Relaxed surfaces of BaSr11Fe8O24 (C2/m)

Miller indices refer to the conventional cell with roughly a = 11.0 Å, b = 11.0 Å, c = 10.5 Å, beta = 105.3°. A slab's termination, or an adsorbate's site, needn't be the most stable one. Unless it was free, the lattice is the bulk crystal's, which may come from another functional.

A (001) slab (2 Ba, 16 Fe, 48 O and 22 Sr atoms), relaxed in r2SCAN:
88
Lattice="7.7805 0 0 0.0002 7.7805 0 0 0 33.8903" pbc="T T F"
O 1.98 1.98 7.923
O 5.801 1.98 7.923
O 1.98 5.801 7.923
O 5.801 5.8 7.922
Sr 0 0 8.282
Sr 3.89 0 8.275
Sr 0 3.89 8.275
Sr 3.89 3.89 8.251
Fe 1.962 1.962 9.784
Fe 5.818 1.962 9.783
Fe 1.963 5.818 9.783
Fe 5.818 5.818 9.782
O 1.976 0 10.089
O 5.804 0 10.088
O 0 1.976 10.089
O 0 5.804 10.088
O 3.89 1.949 10.191
O 1.949 3.89 10.191
O 5.832 3.89 10.191
O 3.89 5.831 10.191
Sr 3.891 -0.001 11.896
Sr -0.001 3.891 11.896
Sr 3.891 3.891 11.894
Ba 7.779 7.779 11.893
O 3.891 1.951 13.594
O 1.951 3.891 13.594
O 5.83 3.891 13.6
O 3.892 5.83 13.6
O 1.979 0 13.676
O 5.803 0 13.683
O 0 1.979 13.676
O 0 5.803 13.683
Fe 1.96 1.96 13.988
Fe 5.822 1.96 13.994
Fe 1.96 5.822 13.994
Fe 5.822 5.822 14
Sr 0.004 0.004 15.544
Sr 3.887 0.004 15.543
Sr 0.004 3.887 15.543
Sr 3.888 3.887 15.555
O 1.97 1.97 15.87
O 5.812 1.97 15.876
O 1.97 5.811 15.876
O 5.811 5.811 15.886
O 0.025 0.025 18.004
O 3.866 0.025 18.014
O 0.025 3.866 18.014
O 3.867 3.866 18.021
Sr 1.949 1.949 18.336
Sr 5.833 1.949 18.348
Sr 1.949 5.832 18.348
Sr 5.832 5.832 18.346
Fe 0.015 0.015 19.89
Fe 3.876 0.015 19.896
Fe 0.015 3.876 19.896
Fe 3.876 3.876 19.902
O 5.837 0.033 20.207
O 5.836 3.858 20.214
O 0.034 5.837 20.207
O 3.858 5.836 20.214
O 1.945 0.006 20.291
O 0.006 1.945 20.291
O 3.885 1.945 20.296
O 1.945 3.885 20.296
Sr 1.945 1.945 21.996
Sr 5.837 1.945 21.995
Sr 1.945 5.837 21.995
Ba 5.838 5.837 21.997
O 1.946 0.005 23.699
O 0.005 1.946 23.699
O 3.887 1.946 23.699
O 1.946 3.887 23.699
O 5.836 0.032 23.802
O 5.836 3.86 23.801
O 0.033 5.836 23.802
O 3.86 5.836 23.801
Fe 0.018 0.018 24.108
Fe 3.874 0.018 24.107
Fe 0.018 3.874 24.107
Fe 3.874 3.874 24.107
Sr 1.946 1.946 25.64
Sr 5.836 1.946 25.615
Sr 1.946 5.836 25.615
Sr 5.836 5.836 25.608
O 0.036 0.036 25.968
O 3.857 0.036 25.968
O 0.036 3.857 25.968
O 3.857 3.856 25.967

A (110) slab (2 Ba, 16 Fe, 48 O and 22 Sr atoms), relaxed in r2SCAN with the first 36 atoms held:
88
Lattice="7.7805 0 0 -1.9444 10.29 0 0 0 30.4476" pbc="T T F"
O 1.972 4.284 12.121
O 5.81 4.293 12.123
Sr 1.949 6.707 12.611
Sr 5.832 6.706 12.61
O 0.033 8.53 12.965
O 3.857 8.535 12.966
Ba 0 0 13.304
Sr 3.89 0 13.304
O 1.979 1.755 13.641
O 5.803 1.76 13.642
Sr 0.004 3.584 13.998
Sr 3.887 3.583 13.997
O 0.027 5.997 14.485
O 3.864 6.006 14.486
Fe 0.015 7.85 14.829
Fe 3.876 7.856 14.83
O 1.945 8.248 14.897
O 5.836 8.156 14.907
O 3.891 1.3 15.54
O 0 1.381 15.585
Fe 1.96 1.689 15.625
Fe 5.821 1.694 15.626
O 1.971 3.533 15.991
O 5.81 3.539 15.993
Sr 1.949 5.959 16.435
Sr 5.833 5.971 16.437
O 0.006 7.881 16.801
O 3.886 7.887 16.802
Sr 1.946 9.555 17.124
Sr 5.836 9.555 17.124
O 1.951 0.933 17.446
O 5.83 0.938 17.447
Sr 0.004 2.849 17.811
Sr 3.888 2.861 17.813
O 0.026 5.281 18.255
O 3.865 5.287 18.257
O 0.001 2.857 7.82
O 3.893 2.866 7.816
Fe 1.948 3.247 8.102
Fe 5.835 3.249 8.106
O 1.945 4.996 8.684
O 5.838 4.998 8.695
Sr 1.945 7.41 8.965
Sr 5.836 7.416 8.966
O 0.005 9.183 9.067
O 3.886 9.187 9.066
Sr 0 0.74 9.364
Sr 3.892 0.734 9.374
O 1.948 2.322 9.782
O 5.834 2.323 9.784
Sr 0.004 4.363 10.194
Sr 3.888 4.368 10.193
O 0.023 6.778 10.669
O 3.868 6.782 10.664
Fe 0.013 8.652 10.96
Fe 3.877 8.655 10.958
O 5.836 8.97 11.008
O 1.945 9.05 11.046
O 3.892 2.022 11.667
O 0 2.114 11.665
Fe 1.959 2.426 11.774
Fe 5.822 2.431 11.776
Fe 0.002 7.146 18.634
Fe 3.889 7.151 18.636
O 1.946 7.537 18.747
O 5.836 7.49 18.738
O 0 0.55 19.362
O 3.891 0.495 19.359
Fe 1.954 0.884 19.424
Fe 5.827 0.89 19.425
O 1.951 2.765 19.681
O 5.831 2.774 19.687
Sr 1.95 5.179 20.18
Sr 5.831 5.184 20.21
O 3.859 7.15 20.641
O 0.032 7.153 20.639
Sr 1.947 8.788 21.019
Ba 5.837 8.85 21.235
O 1.99 0.42 21.349
O 5.793 0.423 21.348
Sr 0.004 2.147 21.404
Sr 3.888 2.107 21.439
O 0.018 4.502 21.69
O 3.872 4.499 21.701
Fe 0.02 6.225 22.321
Fe 3.87 6.221 22.326
O 5.838 6.548 22.632
O 1.944 6.629 22.632
